Relaxed structures from a DFT study of N at the (11-22)[1-100] symmetric tilt grain boundary in hcp Ru

They can include metastable forms and reference structures, such as a clean host or a free molecule. Learned potentials proposed many of the starting structures, and made any amorphous part.

A periodic cell (NRu176), relaxed in r2SCAN with the first 24 atoms held:
177
Lattice="9.3673 5.0477 0 0 10.0955 0 0 0 25.3809" pbc="T T T"
Ru 0.763 2.331 0
Ru 1.579 4.855 0
Ru 6.263 4.855 0
Ru 0.763 7.378 0
Ru 5.446 7.378 0
Ru 1.579 9.902 0
Ru 6.263 9.902 0
Ru 5.446 12.426 0
Ru 3.11 3.063 1.249
Ru 3.916 5.587 1.249
Ru 8.599 5.587 1.249
Ru 3.11 8.111 1.249
Ru 7.793 8.111 1.249
Ru 3.916 10.635 1.249
Ru 8.599 10.635 1.249
Ru 7.793 13.159 1.249
Ru 3.11 3.063 24.132
Ru 3.916 5.587 24.132
Ru 8.599 5.587 24.132
Ru 3.11 8.111 24.132
Ru 7.793 8.111 24.132
Ru 3.916 10.635 24.132
Ru 8.599 10.635 24.132
Ru 7.793 13.159 24.132
Ru 1.579 1.248 2.316
Ru 0.762 3.77 2.321
Ru 5.445 3.77 2.32
Ru 1.579 6.295 2.318
Ru 6.262 6.295 2.317
Ru 0.761 8.818 2.32
Ru 5.445 8.818 2.32
Ru 6.263 11.344 2.318
Ru 3.117 4.493 3.499
Ru 7.8 4.494 3.498
Ru 3.905 7.016 3.498
Ru 8.59 7.016 3.497
Ru 3.118 9.542 3.499
Ru 7.801 9.541 3.499
Ru 3.906 12.064 3.498
Ru 8.589 12.064 3.498
Ru 1.56 2.688 4.614
Ru 0.78 5.215 4.614
Ru 5.463 5.214 4.614
Ru 1.56 7.737 4.613
Ru 6.243 7.736 4.614
Ru 0.781 10.262 4.613
Ru 5.464 10.261 4.615
Ru 6.243 12.785 4.613
Ru 3.903 3.426 5.771
Ru 3.119 5.952 5.772
Ru 7.803 5.95 5.771
Ru 3.904 8.474 5.771
Ru 8.587 8.472 5.77
Ru 3.12 10.998 5.773
Ru 7.803 10.999 5.772
Ru 8.587 13.523 5.769
Ru 0.777 1.611 6.892
Ru 1.561 4.136 6.891
Ru 6.245 4.137 6.891
Ru 0.777 6.662 6.892
Ru 5.461 6.661 6.894
Ru 1.56 9.184 6.892
Ru 6.244 9.181 6.892
Ru 5.459 11.708 6.893
Ru 3.122 2.351 8.05
Ru 8.584 4.866 8.048
Ru 3.121 7.403 8.048
Ru 7.805 7.391 8.041
Ru 8.583 9.921 8.042
Ru 7.804 12.444 8.048
Ru 3.9 4.875 8.05
Ru 3.898 9.92 8.052
Ru 0.778 3.062 9.166
Ru 5.455 3.074 9.17
Ru 1.568 5.6 9.16
Ru 6.246 5.592 9.169
Ru 0.777 8.125 9.169
Ru 5.455 8.115 9.168
Ru 1.563 10.641 9.172
Ru 6.243 10.647 9.162
Ru 3.108 3.784 10.348
Ru 3.913 6.313 10.344
Ru 8.606 6.314 10.344
Ru 7.792 8.829 10.328
Ru 3.918 11.362 10.349
Ru 8.6 11.369 10.327
Ru 3.093 8.835 10.352
Ru 7.786 13.891 10.351
Ru 1.579 1.963 11.426
Ru 0.769 4.497 11.364
Ru 5.444 4.511 11.429
Ru 1.565 7.028 11.436
Ru 6.256 7.019 11.42
Ru 0.765 9.54 11.432
Ru 5.438 9.545 11.42
Ru 6.232 12.087 11.415
Ru 7.726 10.258 12.497
Ru 8.614 7.697 12.646
Ru 3.927 2.704 12.679
Ru 3.139 5.246 12.667
Ru 7.781 5.219 12.678
Ru 3.93 7.753 12.683
Ru 3.121 10.268 12.677
Ru 8.59 12.811 12.672
Ru 0.991 4.343 13.805
Ru 5.452 4.492 13.947
Ru 6.237 6.995 13.915
Ru 1.609 7.056 13.948
Ru 0.777 9.538 13.928
Ru 5.428 9.558 13.941
Ru 6.254 12.073 13.937
Ru 1.612 1.922 13.955
N 8.634 10.058 14.151
Ru 3.921 6.315 15.023
Ru 8.629 6.285 15.022
Ru 3.119 8.837 15.016
Ru 3.939 11.364 15.026
Ru 7.766 13.956 15.007
Ru 3.134 3.78 15.052
Ru 7.73 8.672 15.059
Ru 8.607 11.615 15.168
Ru 0.784 3.063 16.221
Ru 5.47 3.073 16.212
Ru 1.566 5.594 16.175
Ru 6.247 5.591 16.208
Ru 5.455 8.123 16.195
Ru 0.829 8.166 16.235
Ru 1.576 10.641 16.208
Ru 6.251 10.655 16.217
Ru 3.133 2.357 17.323
Ru 3.906 4.882 17.329
Ru 8.59 4.888 17.332
Ru 3.118 7.395 17.329
Ru 7.818 7.406 17.328
Ru 3.912 9.924 17.328
Ru 8.593 9.941 17.347
Ru 7.79 12.475 17.387
Ru 0.785 1.623 18.484
Ru 1.569 4.147 18.48
Ru 6.24 4.152 18.493
Ru 0.79 6.673 18.488
Ru 5.466 6.672 18.491
Ru 1.571 9.192 18.498
Ru 6.251 9.189 18.479
Ru 5.466 11.717 18.485
Ru 3.909 3.433 19.61
Ru 7.808 5.949 19.615
Ru 3.123 5.955 19.607
Ru 3.907 8.478 19.607
Ru 8.59 8.485 19.609
Ru 3.123 11.004 19.613
Ru 7.808 11.003 19.612
Ru 8.6 13.527 19.622
Ru 1.564 2.693 20.767
Ru 0.784 5.215 20.764
Ru 5.467 5.22 20.769
Ru 1.565 7.743 20.771
Ru 6.249 7.74 20.768
Ru 0.785 10.274 20.772
Ru 5.466 10.262 20.764
Ru 6.248 12.787 20.767
Ru 3.12 4.497 21.882
Ru 7.803 4.501 21.885
Ru 3.91 7.02 21.883
Ru 8.594 7.022 21.885
Ru 3.123 9.546 21.881
Ru 7.805 9.54 21.883
Ru 3.911 12.069 21.883
Ru 8.594 12.07 21.885
Ru 1.582 1.252 23.062
Ru 0.763 3.774 23.06
Ru 5.447 3.774 23.061
Ru 1.58 6.298 23.061
Ru 6.264 6.3 23.062
Ru 0.763 8.823 23.065
Ru 5.447 8.822 23.061
Ru 6.265 11.346 23.061

A periodic cell (NRu175), relaxed in r2SCAN with the first 24 atoms held:
176
Lattice="9.3673 5.0477 0 0 10.0955 0 0 0 25.3809" pbc="T T T"
Ru 0.763 2.331 0
Ru 1.579 4.855 0
Ru 6.263 4.855 0
Ru 0.763 7.378 0
Ru 5.446 7.378 0
Ru 1.579 9.902 0
Ru 6.263 9.902 0
Ru 5.446 12.426 0
Ru 3.11 3.063 1.249
Ru 3.916 5.587 1.249
Ru 8.599 5.587 1.249
Ru 3.11 8.111 1.249
Ru 7.793 8.111 1.249
Ru 3.916 10.635 1.249
Ru 8.599 10.635 1.249
Ru 7.793 13.159 1.249
Ru 3.11 3.063 24.132
Ru 3.916 5.587 24.132
Ru 8.599 5.587 24.132
Ru 3.11 8.111 24.132
Ru 7.793 8.111 24.132
Ru 3.916 10.635 24.132
Ru 8.599 10.635 24.132
Ru 7.793 13.159 24.132
Ru 1.58 1.249 2.327
Ru 0.762 3.768 2.328
Ru 5.448 3.77 2.327
Ru 1.579 6.294 2.325
Ru 6.264 6.296 2.325
Ru 0.763 8.82 2.331
Ru 5.446 8.817 2.328
Ru 6.264 11.343 2.325
Ru 3.121 4.491 3.511
Ru 7.805 4.494 3.509
Ru 3.908 7.016 3.507
Ru 8.594 7.017 3.507
Ru 3.119 9.543 3.507
Ru 7.804 9.543 3.51
Ru 3.908 12.064 3.508
Ru 8.592 12.061 3.512
Ru 1.562 2.694 4.628
Ru 0.785 5.212 4.637
Ru 5.466 5.21 4.628
Ru 1.565 7.731 4.63
Ru 6.246 7.735 4.628
Ru 0.787 10.257 4.636
Ru 5.467 10.259 4.63
Ru 6.248 12.783 4.628
Ru 3.907 3.426 5.789
Ru 3.123 5.953 5.786
Ru 7.811 5.952 5.787
Ru 3.908 8.465 5.783
Ru 8.595 8.476 5.791
Ru 3.125 11 5.79
Ru 7.813 10.995 5.795
Ru 8.592 13.515 5.787
Ru 0.779 1.621 6.927
Ru 1.563 4.128 6.94
Ru 6.247 4.135 6.906
Ru 0.784 6.662 6.918
Ru 5.465 6.655 6.918
Ru 1.562 9.198 6.928
Ru 6.258 9.181 6.912
Ru 5.464 11.71 6.912
Ru 3.133 2.333 8.067
Ru 3.895 4.861 8.076
Ru 8.588 4.868 8.073
Ru 3.13 7.391 8.068
Ru 7.822 7.397 8.069
Ru 3.913 9.909 8.062
Ru 8.612 9.893 8.085
Ru 7.811 12.446 8.061
Ru 5.466 3.079 9.192
Ru 1.568 5.609 9.193
Ru 6.278 5.597 9.197
Ru 0.776 8.119 9.196
Ru 5.46 8.11 9.19
Ru 1.587 10.605 9.165
Ru 6.238 10.644 9.197
Ru 0.797 2.991 9.318
Ru 3.961 11.333 10.333
Ru 3.125 3.753 10.424
Ru 3.913 6.295 10.361
Ru 8.545 6.28 10.36
Ru 3.12 8.842 10.357
Ru 7.778 8.836 10.359
Ru 8.612 11.359 10.367
Ru 7.803 13.874 10.364
N 1.581 2.8 11.215
Ru 5.453 4.507 11.45
Ru 1.576 7.048 11.447
Ru 6.238 7.022 11.436
Ru 5.465 9.541 11.444
Ru 6.265 12.08 11.435
Ru 0.748 4.539 11.514
Ru 0.819 9.632 11.477
Ru 3.191 10.258 12.645
Ru 3.99 2.697 12.713
Ru 3.124 5.243 12.707
Ru 7.777 5.249 12.689
Ru 3.934 7.745 12.698
Ru 8.456 7.795 12.7
Ru 7.77 10.324 12.692
Ru 8.615 12.844 12.688
Ru 1.471 1.962 13.143
Ru 5.46 4.523 13.943
Ru 1.567 7.045 13.946
Ru 0.8 9.592 13.924
Ru 5.436 9.565 13.94
Ru 6.261 12.101 13.94
Ru 0.746 4.531 13.985
Ru 6.255 7.044 13.954
Ru 3.056 3.767 14.962
Ru 3.905 6.303 15.021
Ru 8.624 6.348 14.991
Ru 3.104 8.841 15.024
Ru 7.784 8.867 15.031
Ru 3.884 11.375 15.007
Ru 8.599 11.391 15.021
Ru 7.802 13.912 15.014
Ru 0.796 3.085 16.15
Ru 5.454 3.086 16.187
Ru 1.563 5.603 16.189
Ru 6.261 5.604 16.186
Ru 0.772 8.135 16.192
Ru 5.447 8.127 16.193
Ru 1.572 10.663 16.184
Ru 6.224 10.662 16.186
Ru 3.114 2.36 17.301
Ru 3.894 4.88 17.297
Ru 8.584 4.892 17.309
Ru 3.121 7.412 17.305
Ru 7.807 7.41 17.307
Ru 3.9 9.938 17.316
Ru 8.588 9.925 17.308
Ru 7.798 12.453 17.308
Ru 1.559 9.21 18.447
Ru 0.772 1.629 18.47
Ru 1.556 4.145 18.463
Ru 6.244 4.147 18.469
Ru 0.78 6.677 18.469
Ru 5.462 6.671 18.465
Ru 6.245 9.194 18.468
Ru 5.46 11.719 18.471
Ru 3.902 3.434 19.59
Ru 3.119 5.952 19.586
Ru 7.802 5.958 19.593
Ru 3.901 8.482 19.593
Ru 8.585 8.481 19.59
Ru 3.119 11.012 19.593
Ru 7.803 11.007 19.59
Ru 8.588 13.533 19.591
Ru 1.56 2.695 20.753
Ru 0.779 5.221 20.751
Ru 5.461 5.219 20.753
Ru 1.561 7.745 20.755
Ru 6.241 7.743 20.753
Ru 0.783 10.27 20.75
Ru 5.463 10.269 20.755
Ru 6.246 12.791 20.755
Ru 3.117 4.5 21.871
Ru 7.802 4.5 21.872
Ru 3.904 7.024 21.871
Ru 8.591 7.024 21.873
Ru 3.118 9.548 21.871
Ru 7.801 9.548 21.871
Ru 3.907 12.071 21.873
Ru 8.59 12.072 21.871
Ru 1.579 1.253 23.055
Ru 0.761 3.776 23.054
Ru 5.446 3.776 23.055
Ru 1.578 6.3 23.054
Ru 6.263 6.301 23.055
Ru 0.762 8.823 23.052
Ru 5.445 8.822 23.052
Ru 6.263 11.348 23.055

A slab (NRu176), relaxed in r2SCAN with the first 24 atoms held:
177
Lattice="9.3673 5.0477 0 0 10.0955 0 0 0 36.82" pbc="T T F"
Ru 3.11 3.058 16.586
Ru 3.917 5.582 16.586
Ru 8.601 5.582 16.586
Ru 3.11 8.106 16.586
Ru 7.793 8.106 16.586
Ru 3.917 10.629 16.586
Ru 8.601 10.63 16.586
Ru 7.793 13.153 16.586
Ru 0.765 2.327 17.836
Ru 1.579 4.851 17.836
Ru 6.262 4.851 17.836
Ru 0.765 7.375 17.836
Ru 5.448 7.375 17.836
Ru 1.579 9.899 17.836
Ru 6.262 9.899 17.836
Ru 5.448 12.423 17.836
Ru 3.112 3.066 19.086
Ru 3.915 5.59 19.086
Ru 8.599 5.59 19.086
Ru 3.112 8.114 19.086
Ru 7.795 8.114 19.086
Ru 3.915 10.637 19.086
Ru 8.599 10.637 19.086
Ru 7.795 13.161 19.086
Ru 1.539 1.993 6.497
Ru 0.804 4.513 6.497
Ru 5.488 4.513 6.497
Ru 1.539 7.041 6.497
Ru 6.223 7.041 6.497
Ru 0.804 9.56 6.497
Ru 5.488 9.56 6.497
Ru 6.223 12.089 6.497
Ru 3.141 3.807 7.472
Ru 3.887 6.331 7.471
Ru 8.57 6.331 7.471
Ru 3.141 8.855 7.472
Ru 7.825 8.855 7.472
Ru 3.887 11.379 7.471
Ru 8.57 11.379 7.471
Ru 7.825 13.903 7.472
Ru 0.764 3.061 8.645
Ru 5.447 3.061 8.645
Ru 1.58 5.585 8.643
Ru 6.264 5.585 8.643
Ru 0.764 8.108 8.645
Ru 5.447 8.108 8.645
Ru 1.58 10.633 8.643
Ru 6.264 10.633 8.643
Ru 3.132 2.359 9.762
Ru 3.895 4.883 9.761
Ru 8.579 4.882 9.761
Ru 3.132 7.407 9.762
Ru 7.815 7.407 9.762
Ru 3.895 9.93 9.761
Ru 8.579 9.93 9.761
Ru 7.815 12.454 9.762
Ru 0.779 1.607 10.931
Ru 1.565 4.131 10.931
Ru 6.249 4.131 10.931
Ru 0.779 6.655 10.931
Ru 5.463 6.655 10.931
Ru 1.565 9.179 10.931
Ru 6.249 9.178 10.931
Ru 5.463 11.703 10.931
Ru 3.905 3.428 12.053
Ru 3.122 5.951 12.052
Ru 7.805 5.951 12.052
Ru 3.905 8.475 12.053
Ru 8.589 8.475 12.053
Ru 3.122 10.999 12.052
Ru 7.806 10.999 12.052
Ru 8.589 13.523 12.053
Ru 1.561 2.684 13.21
Ru 0.783 5.208 13.21
Ru 5.466 5.208 13.21
Ru 1.561 7.731 13.21
Ru 6.245 7.731 13.21
Ru 0.783 10.256 13.21
Ru 5.466 10.256 13.21
Ru 6.245 12.779 13.21
Ru 3.119 4.49 14.331
Ru 7.803 4.49 14.332
Ru 3.91 7.012 14.333
Ru 8.593 7.013 14.333
Ru 3.119 9.538 14.332
Ru 7.803 9.538 14.332
Ru 3.91 12.06 14.333
Ru 8.594 12.06 14.333
Ru 1.58 1.245 15.513
Ru 0.765 3.768 15.511
Ru 5.448 3.768 15.511
Ru 1.58 6.293 15.513
Ru 6.263 6.293 15.513
Ru 0.765 8.816 15.511
Ru 5.449 8.816 15.511
Ru 6.263 11.341 15.513
Ru 1.581 1.254 20.162
Ru 0.763 3.778 20.164
Ru 5.446 3.777 20.164
Ru 1.581 6.301 20.162
Ru 6.264 6.301 20.162
Ru 0.763 8.825 20.164
Ru 5.447 8.825 20.163
Ru 6.264 11.349 20.163
Ru 3.121 4.498 21.344
Ru 7.804 4.498 21.344
Ru 3.908 7.021 21.342
Ru 8.591 7.021 21.343
Ru 3.121 9.546 21.344
Ru 7.804 9.545 21.344
Ru 3.908 12.069 21.342
Ru 8.592 12.069 21.342
Ru 1.563 2.691 22.463
Ru 0.783 5.217 22.461
Ru 5.466 5.217 22.461
Ru 1.563 7.744 22.462
Ru 6.247 7.74 22.461
Ru 0.782 10.268 22.462
Ru 5.466 10.266 22.462
Ru 6.247 12.788 22.46
Ru 3.905 3.425 23.62
Ru 3.122 5.951 23.621
Ru 7.806 5.95 23.62
Ru 3.907 8.477 23.615
Ru 8.589 8.473 23.619
Ru 3.122 10.998 23.621
Ru 7.805 11 23.62
Ru 8.59 13.525 23.617
Ru 0.782 6.681 24.749
Ru 0.786 1.631 24.761
Ru 1.56 4.155 24.752
Ru 6.245 4.154 24.756
Ru 5.466 6.68 24.751
Ru 1.562 9.203 24.755
Ru 6.243 9.203 24.752
Ru 5.468 11.727 24.755
Ru 3.121 2.345 25.898
Ru 3.91 4.869 25.884
Ru 8.594 4.87 25.891
Ru 3.119 7.387 25.884
Ru 7.807 7.392 25.892
Ru 3.905 9.918 25.893
Ru 8.592 9.917 25.889
Ru 7.803 12.438 25.89
Ru 6.241 5.615 27.043
Ru 5.471 8.142 27.045
Ru 0.788 3.099 27.057
Ru 5.462 3.089 27.055
Ru 1.548 5.612 27.05
Ru 0.796 8.142 27.052
Ru 1.568 10.669 27.069
Ru 6.234 10.666 27.058
Ru 3.095 3.783 28.156
Ru 3.929 6.298 28.162
Ru 8.62 6.322 28.183
Ru 3.108 8.827 28.165
Ru 7.795 8.846 28.158
Ru 3.912 11.353 28.175
Ru 8.604 11.371 28.165
Ru 7.783 13.892 28.173
Ru 0.786 4.554 29.334
Ru 5.52 4.578 29.343
Ru 1.54 7.049 29.346
Ru 6.234 7.086 29.332
Ru 0.77 9.527 29.321
Ru 5.481 9.602 29.35
Ru 6.212 12.137 29.35
Ru 1.514 1.987 29.475
Ru 3.894 2.759 30.329
Ru 3.141 5.268 30.303
Ru 7.825 5.251 30.325
Ru 3.921 7.722 30.328
Ru 8.53 7.805 30.322
Ru 7.809 10.303 30.312
Ru 8.543 12.821 30.325
Ru 3.155 10.161 30.387
N 2.558 1.685 31.153

A slab (NRu176), relaxed in r2SCAN with the first 24 atoms held:
177
Lattice="9.3673 5.0477 0 0 10.0955 0 0 0 36.82" pbc="T T F"
Ru 3.11 3.058 16.586
Ru 3.917 5.582 16.586
Ru 8.601 5.582 16.586
Ru 3.11 8.106 16.586
Ru 7.793 8.106 16.586
Ru 3.917 10.629 16.586
Ru 8.601 10.63 16.586
Ru 7.793 13.153 16.586
Ru 0.765 2.327 17.836
Ru 1.579 4.851 17.836
Ru 6.262 4.851 17.836
Ru 0.765 7.375 17.836
Ru 5.448 7.375 17.836
Ru 1.579 9.899 17.836
Ru 6.262 9.899 17.836
Ru 5.448 12.423 17.836
Ru 3.112 3.066 19.086
Ru 3.915 5.59 19.086
Ru 8.599 5.59 19.086
Ru 3.112 8.114 19.086
Ru 7.795 8.114 19.086
Ru 3.915 10.637 19.086
Ru 8.599 10.637 19.086
Ru 7.795 13.161 19.086
Ru 1.54 1.993 6.497
Ru 0.804 4.513 6.497
Ru 5.488 4.513 6.497
Ru 1.539 7.041 6.497
Ru 6.223 7.041 6.497
Ru 0.804 9.56 6.497
Ru 5.488 9.56 6.497
Ru 6.223 12.089 6.497
Ru 3.142 3.807 7.472
Ru 3.887 6.331 7.471
Ru 8.57 6.331 7.471
Ru 3.142 8.855 7.472
Ru 7.825 8.855 7.472
Ru 3.887 11.379 7.471
Ru 8.57 11.379 7.471
Ru 7.825 13.903 7.472
Ru 0.764 3.061 8.645
Ru 5.447 3.061 8.645
Ru 1.58 5.585 8.643
Ru 6.264 5.585 8.643
Ru 0.764 8.108 8.645
Ru 5.447 8.108 8.645
Ru 1.58 10.633 8.643
Ru 6.264 10.633 8.643
Ru 3.132 2.359 9.762
Ru 3.895 4.883 9.761
Ru 8.579 4.882 9.761
Ru 3.132 7.407 9.762
Ru 7.815 7.407 9.762
Ru 3.895 9.93 9.761
Ru 8.579 9.93 9.761
Ru 7.815 12.454 9.762
Ru 0.779 1.607 10.931
Ru 1.565 4.131 10.931
Ru 6.249 4.131 10.931
Ru 0.779 6.655 10.931
Ru 5.463 6.655 10.931
Ru 1.565 9.179 10.931
Ru 6.249 9.179 10.931
Ru 5.463 11.703 10.931
Ru 3.905 3.428 12.053
Ru 3.122 5.951 12.052
Ru 7.806 5.951 12.052
Ru 3.905 8.475 12.053
Ru 8.589 8.475 12.053
Ru 3.122 10.999 12.052
Ru 7.805 10.999 12.052
Ru 8.589 13.523 12.053
Ru 1.561 2.684 13.21
Ru 0.783 5.208 13.21
Ru 5.466 5.208 13.21
Ru 1.561 7.731 13.21
Ru 6.245 7.731 13.21
Ru 0.783 10.256 13.21
Ru 5.466 10.256 13.21
Ru 6.245 12.779 13.21
Ru 3.119 4.49 14.332
Ru 7.803 4.49 14.332
Ru 3.91 7.013 14.333
Ru 8.593 7.013 14.333
Ru 3.119 9.537 14.331
Ru 7.803 9.537 14.332
Ru 3.91 12.06 14.333
Ru 8.593 12.06 14.333
Ru 1.58 1.245 15.513
Ru 0.765 3.768 15.511
Ru 5.448 3.768 15.511
Ru 1.58 6.293 15.514
Ru 6.263 6.293 15.513
Ru 0.765 8.816 15.511
Ru 5.448 8.816 15.511
Ru 6.263 11.341 15.513
Ru 1.581 1.253 20.162
Ru 0.763 3.777 20.164
Ru 5.447 3.777 20.163
Ru 1.581 6.302 20.162
Ru 6.265 6.301 20.163
Ru 0.763 8.825 20.164
Ru 5.446 8.825 20.164
Ru 6.264 11.348 20.162
Ru 3.121 4.498 21.344
Ru 7.805 4.497 21.343
Ru 3.908 7.021 21.342
Ru 8.592 7.021 21.342
Ru 3.121 9.545 21.344
Ru 7.804 9.545 21.344
Ru 3.908 12.069 21.342
Ru 8.592 12.068 21.343
Ru 1.563 2.696 22.462
Ru 0.783 5.22 22.462
Ru 5.466 5.218 22.462
Ru 1.563 7.739 22.463
Ru 6.247 7.74 22.46
Ru 0.783 10.265 22.461
Ru 5.467 10.265 22.461
Ru 6.248 12.788 22.461
Ru 3.907 3.429 23.615
Ru 3.123 5.95 23.621
Ru 7.806 5.952 23.62
Ru 3.905 8.472 23.62
Ru 8.591 8.477 23.617
Ru 3.122 10.998 23.621
Ru 7.807 10.998 23.62
Ru 8.59 13.521 23.619
Ru 0.783 1.633 24.749
Ru 1.562 4.154 24.755
Ru 6.244 4.155 24.752
Ru 0.787 6.678 24.761
Ru 5.468 6.679 24.755
Ru 1.561 9.202 24.752
Ru 6.245 9.202 24.756
Ru 5.466 11.727 24.751
Ru 3.12 2.339 25.884
Ru 3.906 4.87 25.893
Ru 8.592 4.869 25.889
Ru 3.122 7.392 25.898
Ru 7.804 7.39 25.89
Ru 3.911 9.916 25.884
Ru 8.594 9.917 25.891
Ru 7.807 12.439 25.892
Ru 5.472 3.094 27.045
Ru 6.242 10.663 27.043
Ru 0.797 3.093 27.052
Ru 1.568 5.621 27.069
Ru 6.235 5.618 27.058
Ru 0.789 8.146 27.057
Ru 5.463 8.136 27.055
Ru 1.549 10.659 27.05
Ru 3.109 3.779 28.165
Ru 3.913 6.304 28.175
Ru 8.605 6.323 28.165
Ru 3.096 8.83 28.156
Ru 7.784 8.844 28.173
Ru 3.93 11.345 28.162
Ru 8.62 11.369 28.183
Ru 7.796 13.893 28.158
Ru 1.541 2 29.346
Ru 0.771 4.478 29.321
Ru 5.482 4.554 29.349
Ru 6.212 7.089 29.35
Ru 0.787 9.601 29.334
Ru 5.52 9.626 29.343
Ru 6.234 12.133 29.332
Ru 1.515 7.035 29.474
Ru 3.922 2.674 30.328
Ru 7.809 5.255 30.312
Ru 3.894 7.806 30.329
Ru 8.544 7.773 30.325
Ru 3.142 10.315 30.303
Ru 7.826 10.298 30.325
Ru 8.53 12.852 30.322
Ru 3.155 5.112 30.387
N 2.561 6.732 31.153

A slab (NRu176, net moment 0.1 μB), relaxed in r2SCAN with the first 24 atoms held:
177
Lattice="9.3673 5.0477 0 0 10.0955 0 0 0 36.82" pbc="T T F"
Ru 3.11 3.058 16.586
Ru 3.917 5.582 16.586
Ru 8.601 5.582 16.586
Ru 3.11 8.106 16.586
Ru 7.793 8.106 16.586
Ru 3.917 10.629 16.586
Ru 8.601 10.63 16.586
Ru 7.793 13.153 16.586
Ru 0.765 2.327 17.836
Ru 1.579 4.851 17.836
Ru 6.262 4.851 17.836
Ru 0.765 7.375 17.836
Ru 5.448 7.375 17.836
Ru 1.579 9.899 17.836
Ru 6.262 9.899 17.836
Ru 5.448 12.423 17.836
Ru 3.112 3.066 19.086
Ru 3.915 5.59 19.086
Ru 8.599 5.59 19.086
Ru 3.112 8.114 19.086
Ru 7.795 8.114 19.086
Ru 3.915 10.637 19.086
Ru 8.599 10.637 19.086
Ru 7.795 13.161 19.086
Ru 1.539 1.993 6.497
Ru 0.804 4.513 6.497
Ru 5.488 4.513 6.497
Ru 1.539 7.041 6.497
Ru 6.223 7.041 6.497
Ru 0.804 9.56 6.497
Ru 5.488 9.56 6.497
Ru 6.223 12.089 6.497
Ru 3.142 3.807 7.472
Ru 3.887 6.331 7.471
Ru 8.57 6.331 7.471
Ru 3.142 8.855 7.472
Ru 7.825 8.855 7.472
Ru 3.887 11.379 7.471
Ru 8.57 11.379 7.471
Ru 7.825 13.903 7.472
Ru 0.764 3.061 8.645
Ru 5.447 3.061 8.645
Ru 1.58 5.585 8.643
Ru 6.264 5.585 8.643
Ru 0.764 8.108 8.645
Ru 5.447 8.108 8.645
Ru 1.58 10.633 8.643
Ru 6.264 10.633 8.643
Ru 3.132 2.359 9.762
Ru 3.895 4.883 9.761
Ru 8.579 4.882 9.761
Ru 3.132 7.407 9.762
Ru 7.815 7.407 9.762
Ru 3.895 9.93 9.761
Ru 8.579 9.93 9.761
Ru 7.815 12.454 9.762
Ru 0.779 1.607 10.931
Ru 1.565 4.131 10.931
Ru 6.249 4.131 10.931
Ru 0.779 6.655 10.931
Ru 5.463 6.655 10.931
Ru 1.565 9.179 10.931
Ru 6.249 9.179 10.931
Ru 5.463 11.703 10.931
Ru 3.905 3.428 12.053
Ru 3.122 5.952 12.052
Ru 7.806 5.951 12.052
Ru 3.905 8.475 12.053
Ru 8.589 8.475 12.053
Ru 3.122 10.999 12.052
Ru 7.806 10.999 12.052
Ru 8.589 13.523 12.053
Ru 1.561 2.684 13.21
Ru 0.783 5.208 13.21
Ru 5.466 5.208 13.21
Ru 1.561 7.731 13.21
Ru 6.245 7.732 13.21
Ru 0.783 10.256 13.21
Ru 5.466 10.256 13.21
Ru 6.245 12.779 13.21
Ru 3.119 4.49 14.332
Ru 7.803 4.49 14.332
Ru 3.91 7.013 14.333
Ru 8.593 7.013 14.333
Ru 3.119 9.537 14.332
Ru 7.803 9.537 14.332
Ru 3.91 12.06 14.333
Ru 8.593 12.06 14.333
Ru 1.58 1.245 15.513
Ru 0.765 3.768 15.511
Ru 5.448 3.768 15.511
Ru 1.58 6.293 15.513
Ru 6.263 6.293 15.513
Ru 0.765 8.816 15.511
Ru 5.448 8.816 15.511
Ru 6.263 11.341 15.513
Ru 1.58 1.254 20.162
Ru 0.763 3.777 20.165
Ru 5.446 3.777 20.163
Ru 1.581 6.301 20.162
Ru 6.264 6.301 20.162
Ru 0.763 8.824 20.163
Ru 5.447 8.825 20.163
Ru 6.265 11.349 20.162
Ru 3.12 4.498 21.344
Ru 7.804 4.499 21.344
Ru 3.908 7.021 21.341
Ru 8.592 7.021 21.343
Ru 3.121 9.546 21.344
Ru 7.805 9.545 21.344
Ru 3.908 12.068 21.343
Ru 8.592 12.069 21.343
Ru 1.562 2.692 22.465
Ru 0.783 5.216 22.464
Ru 5.467 5.216 22.461
Ru 1.563 7.743 22.46
Ru 6.247 7.741 22.46
Ru 0.783 10.267 22.461
Ru 5.466 10.266 22.46
Ru 6.248 12.788 22.461
Ru 3.906 3.426 23.618
Ru 3.122 5.949 23.619
Ru 7.806 5.952 23.621
Ru 3.908 8.475 23.617
Ru 8.59 8.477 23.62
Ru 3.122 11.001 23.615
Ru 7.805 11 23.62
Ru 8.591 13.521 23.617
Ru 0.781 1.631 24.76
Ru 1.558 4.157 24.755
Ru 6.244 4.155 24.755
Ru 0.785 6.681 24.757
Ru 5.469 6.68 24.753
Ru 1.561 9.202 24.752
Ru 6.244 9.202 24.752
Ru 5.467 11.725 24.755
Ru 3.119 2.34 25.893
Ru 3.908 4.867 25.884
Ru 8.591 4.87 25.892
Ru 3.117 7.393 25.883
Ru 7.807 7.393 25.897
Ru 3.906 9.916 25.885
Ru 8.592 9.913 25.893
Ru 7.807 12.441 25.887
Ru 5.475 8.136 27.045
Ru 0.785 3.093 27.058
Ru 5.468 3.092 27.053
Ru 1.543 5.613 27.063
Ru 6.238 5.616 27.052
Ru 0.786 8.14 27.052
Ru 1.555 10.666 27.056
Ru 6.238 10.665 27.055
Ru 3.128 3.801 28.123
Ru 3.925 6.33 28.143
Ru 8.603 6.314 28.186
Ru 3.114 8.835 28.165
Ru 7.799 8.852 28.178
Ru 3.911 11.353 28.18
Ru 8.596 11.379 28.168
Ru 7.792 13.895 28.166
Ru 1.547 7.087 29.34
Ru 6.234 7.077 29.34
Ru 0.804 9.596 29.349
Ru 5.486 9.595 29.343
Ru 6.231 12.123 29.346
Ru 1.544 2.012 29.386
Ru 0.793 4.514 29.428
Ru 5.476 4.546 29.36
Ru 3.845 2.717 30.315
Ru 3.139 5.243 30.33
Ru 7.806 5.228 30.323
Ru 3.903 7.766 30.317
Ru 8.491 7.757 30.341
Ru 3.146 10.237 30.326
Ru 7.791 10.314 30.32
Ru 8.567 12.821 30.315
N 2.045 3.624 30.731
